Relaxed structures from a DFT study of Mn substituting for Mo at the (112)[1-10] symmetric tilt grain boundary in C11b MoSi2

They can include metastable forms and reference structures, such as a clean host or a free molecule. Learned potentials proposed many of the starting structures, and made any amorphous part.

A bicrystal and its third vector (MnMo55Si112, net moment 1.2 μB), relaxed in r2SCAN:
168
Lattice="9.056 0 0 4.528 9.0347 0.0041 -0.0001 0.0127 28.1808" pbc="T T T"
Mo 1.131 0.517 0
Mo 5.659 0.517 0
Mo 5.659 5.035 0
Mo 10.187 5.035 0
Si 3.395 4.016 1.129
Si 7.923 4.016 1.129
Si 7.923 8.533 1.129
Si 12.451 8.533 1.129
Si 5.659 2.735 1.342
Si 10.187 2.735 1.342
Si 5.659 7.253 1.343
Si 10.187 7.253 1.343
Mo 3.395 1.693 2.2
Mo 7.923 1.693 2.2
Mo 3.395 6.21 2.2
Mo 7.923 6.21 2.2
Si 1.131 0.56 2.745
Si 5.659 0.559 2.745
Si 5.659 5.077 2.745
Si 10.187 5.078 2.745
Si 3.395 3.957 3.555
Si 7.923 3.957 3.555
Si 7.923 8.473 3.555
Si 12.451 8.473 3.555
Mo 5.659 2.821 4.09
Mo 10.187 2.821 4.091
Mo 5.659 7.339 4.09
Mo 10.187 7.339 4.09
Si 3.396 1.702 4.741
Si 7.923 1.702 4.741
Si 3.395 6.22 4.743
Si 7.924 6.22 4.743
Si 1.131 0.551 5.411
Si 5.659 0.552 5.412
Si 5.659 5.07 5.411
Si 10.187 5.069 5.411
Mo 3.395 3.955 6.086
Mo 7.924 3.955 6.086
Mo 7.925 8.471 6.088
Mo 12.45 8.471 6.088
Si 5.659 2.836 6.703
Si 10.187 2.834 6.704
Si 5.659 7.352 6.704
Si 10.187 7.352 6.704
Si 3.396 1.686 7.392
Si 7.923 1.686 7.392
Si 3.396 6.202 7.396
Si 7.922 6.202 7.396
Mo 1.131 0.567 8.01
Mo 5.659 0.566 8.014
Mo 5.659 5.086 8.012
Mo 10.187 5.08 8.018
Si 3.398 3.966 8.688
Si 7.921 3.966 8.688
Si 7.924 8.483 8.687
Si 12.451 8.483 8.687
Si 5.659 2.823 9.355
Si 10.187 2.811 9.359
Si 5.659 7.339 9.364
Si 10.187 7.335 9.36
Mo 3.395 1.703 10.002
Mo 7.924 1.703 10.002
Mo 3.39 6.208 10.012
Mo 7.929 6.208 10.012
Si 1.131 0.588 10.535
Si 5.659 0.562 10.544
Si 5.659 5.085 10.547
Si 10.187 5.067 10.537
Si 3.355 3.944 11.359
Si 7.964 3.944 11.359
Si 7.926 8.483 11.353
Si 12.448 8.483 11.353
Mn 10.188 2.8 11.794
Mo 5.659 2.835 11.894
Mo 10.187 7.324 11.895
Mo 5.659 7.378 11.903
Si 3.375 1.814 12.729
Si 7.944 1.814 12.729
Si 3.39 6.305 12.759
Si 7.929 6.305 12.759
Si 1.132 0.591 12.932
Si 10.188 4.883 12.923
Si 5.66 0.504 12.957
Si 5.659 5.042 12.959
Mo 3.436 4.032 14.098
Mo 7.882 4.033 14.099
Mo 7.917 8.547 14.08
Mo 12.458 8.547 14.08
Si 1.131 0.526 15.201
Si 5.659 0.532 15.213
Si 5.659 5.035 15.223
Si 10.187 5.05 15.191
Si 3.398 1.809 15.426
Si 7.92 1.809 15.426
Si 3.396 6.326 15.423
Si 7.923 6.326 15.423
Mo 5.659 2.841 16.297
Mo 10.187 2.85 16.282
Mo 5.659 7.369 16.28
Mo 10.187 7.367 16.275
Si 3.395 3.982 16.829
Si 7.923 3.982 16.829
Si 7.923 8.501 16.826
Si 12.451 8.501 16.826
Si 1.131 0.587 17.631
Si 5.659 0.586 17.638
Si 5.659 5.103 17.64
Si 10.187 5.102 17.631
Mo 3.394 1.721 18.175
Mo 7.924 1.721 18.175
Mo 3.395 6.24 18.172
Mo 7.924 6.24 18.172
Si 5.659 2.84 18.831
Si 10.187 2.84 18.823
Si 5.659 7.36 18.823
Si 10.187 7.358 18.821
Si 3.395 3.992 19.493
Si 7.924 3.992 19.493
Si 7.923 8.509 19.492
Si 12.451 8.509 19.492
Mo 1.131 0.589 20.169
Mo 5.659 0.589 20.17
Mo 5.659 5.107 20.171
Mo 10.187 5.106 20.168
Si 3.395 1.71 20.784
Si 7.924 1.71 20.784
Si 3.395 6.227 20.783
Si 7.924 6.227 20.783
Si 5.659 2.858 21.479
Si 10.187 2.858 21.477
Si 5.659 7.376 21.478
Si 10.187 7.375 21.477
Mo 3.395 3.979 22.094
Mo 7.923 3.979 22.094
Mo 7.923 8.496 22.094
Mo 12.451 8.496 22.094
Si 1.131 0.577 22.769
Si 5.659 0.576 22.769
Si 5.659 5.094 22.77
Si 10.187 5.094 22.769
Si 3.395 1.727 23.438
Si 7.923 1.727 23.438
Si 3.395 6.244 23.438
Si 7.923 6.244 23.438
Mo 5.659 2.846 24.091
Mo 10.187 2.846 24.091
Mo 5.659 7.363 24.091
Mo 10.187 7.363 24.091
Si 3.395 3.981 24.625
Si 7.923 3.981 24.625
Si 7.923 8.499 24.625
Si 12.451 8.499 24.625
Si 1.131 0.585 25.435
Si 5.659 0.585 25.435
Si 5.659 5.102 25.435
Si 10.187 5.102 25.435
Mo 3.395 1.719 25.98
Mo 7.923 1.719 25.98
Mo 3.395 6.236 25.98
Mo 7.923 6.236 25.98
Si 5.659 2.761 26.838
Si 10.187 2.761 26.838
Si 5.659 7.278 26.838
Si 10.187 7.278 26.838
Si 3.395 4.041 27.051
Si 7.923 4.041 27.051
Si 7.923 8.558 27.051
Si 12.451 8.558 27.051

A bicrystal and its third vector (MnMo27Si56, net moment 1.1 μB), relaxed in r2SCAN:
84
Lattice="4.528 4.5174 0.0041 -4.528 4.5174 0.0041 0.0001 0.0256 28.1673" pbc="T T T"
Mo -3.395 5.032 0.007
Mo 1.132 5.031 0.003
Si -1.131 4.013 1.128
Si 3.397 4.013 1.132
Si 1.133 2.732 1.347
Si 1.132 7.25 1.347
Mo -1.132 1.69 2.199
Mo -1.131 6.207 2.207
Si 1.133 5.074 2.748
Si -3.395 5.074 2.752
Si -1.132 3.953 3.555
Si 3.397 3.953 3.559
Mo 1.132 2.819 4.094
Mo 1.133 7.336 4.093
Si -1.132 1.7 4.741
Si -1.131 6.217 4.749
Si -3.395 5.067 5.418
Si 1.133 5.066 5.414
Mo -1.131 3.952 6.086
Mo 3.396 3.952 6.09
Si 1.133 2.834 6.709
Si 1.132 7.351 6.706
Si -1.131 1.683 7.392
Si -1.132 6.2 7.4
Mo -3.396 5.083 8.018
Mo 1.132 5.081 8.023
Si -1.133 3.962 8.686
Si 3.398 3.962 8.691
Si 1.133 2.809 9.37
Si 1.133 7.342 9.363
Mo -1.137 1.693 10.003
Mo -1.126 6.211 10.012
Si -3.396 5.095 10.543
Si 1.132 5.074 10.54
Si -1.092 3.948 11.359
Si 3.357 3.948 11.363
Mn 1.132 2.811 11.796
Mo 1.132 7.353 11.899
Si -1.115 1.816 12.73
Si -1.148 6.333 12.738
Si 1.133 4.903 12.921
Si -3.396 5.107 12.925
Mo -1.178 4.061 14.08
Mo 3.443 4.061 14.084
Si -3.396 5.064 15.202
Si 1.132 5.073 15.186
Si -1.136 1.834 15.409
Si -1.127 6.351 15.417
Mo 1.133 2.873 16.273
Mo 1.133 7.386 16.274
Si -1.131 4.005 16.813
Si 3.395 4.005 16.817
Si -3.395 5.127 17.627
Si 1.133 5.125 17.622
Mo -1.132 1.744 18.159
Mo -1.131 6.262 18.167
Si 1.132 2.863 18.812
Si 1.133 7.381 18.814
Si -1.132 4.014 19.477
Si 3.396 4.014 19.481
Mo -3.396 5.129 20.163
Mo 1.132 5.129 20.159
Si -1.132 1.732 20.768
Si -1.131 6.249 20.776
Si 1.133 2.881 21.466
Si 1.132 7.398 21.467
Mo -1.132 4.001 22.079
Mo 3.396 4.001 22.083
Si -3.396 5.116 22.761
Si 1.132 5.116 22.757
Si -1.131 1.749 23.422
Si -1.132 6.266 23.431
Mo 1.133 2.868 24.081
Mo 1.132 7.385 24.081
Si -1.132 4.003 24.609
Si 3.396 4.003 24.613
Si -3.395 5.124 25.427
Si 1.133 5.124 25.423
Mo -1.132 1.74 25.966
Mo -1.131 6.257 25.974
Si 1.133 2.783 26.825
Si 1.133 7.3 26.825
Si -1.131 4.063 27.035
Si 3.397 4.063 27.039

A bicrystal and its third vector (MnMo13Si28, net moment 0.8 μB), relaxed in r2SCAN:
42
Lattice="4.528 0 -0.0025 0 4.5174 0.004 -0.0153 0.025 28.1303" pbc="T T T"
Mo 1.132 0.511 0.005
Si 3.396 4.011 1.131
Si 1.133 2.73 1.346
Mo 3.397 1.688 2.207
Si 1.133 0.556 2.746
Si 3.397 3.952 3.558
Mo 1.133 2.819 4.099
Si 3.398 1.7 4.743
Si 1.134 0.549 5.412
Mo 3.398 3.955 6.095
Si 1.135 2.838 6.709
Si 3.399 1.684 7.389
Mo 1.135 0.569 8.029
Si 3.399 3.961 8.688
Si 1.134 2.823 9.378
Mo 3.398 1.696 10.011
Si 1.135 0.576 10.532
Si 3.394 3.939 11.361
Mn 1.134 2.828 11.801
Si 3.377 1.817 12.697
Si 1.11 0.464 12.88
Mo 3.361 4.069 14.038
Si 1.102 0.555 15.156
Si 3.367 1.841 15.376
Mo 1.102 2.872 16.234
Si 3.365 4.003 16.788
Si 1.102 0.609 17.586
Mo 3.365 1.744 18.121
Si 1.101 2.861 18.777
Si 3.365 4.012 19.447
Mo 1.101 0.61 20.12
Si 3.365 1.729 20.736
Si 1.101 2.878 21.431
Mo 3.365 3.998 22.045
Si 1.101 0.595 22.721
Si 3.365 1.746 23.39
Mo 1.101 2.865 24.043
Si 3.365 3.999 24.576
Si 1.102 0.603 25.387
Mo 3.366 1.735 25.933
Si 1.102 2.779 26.788
Si 3.366 4.058 27.002
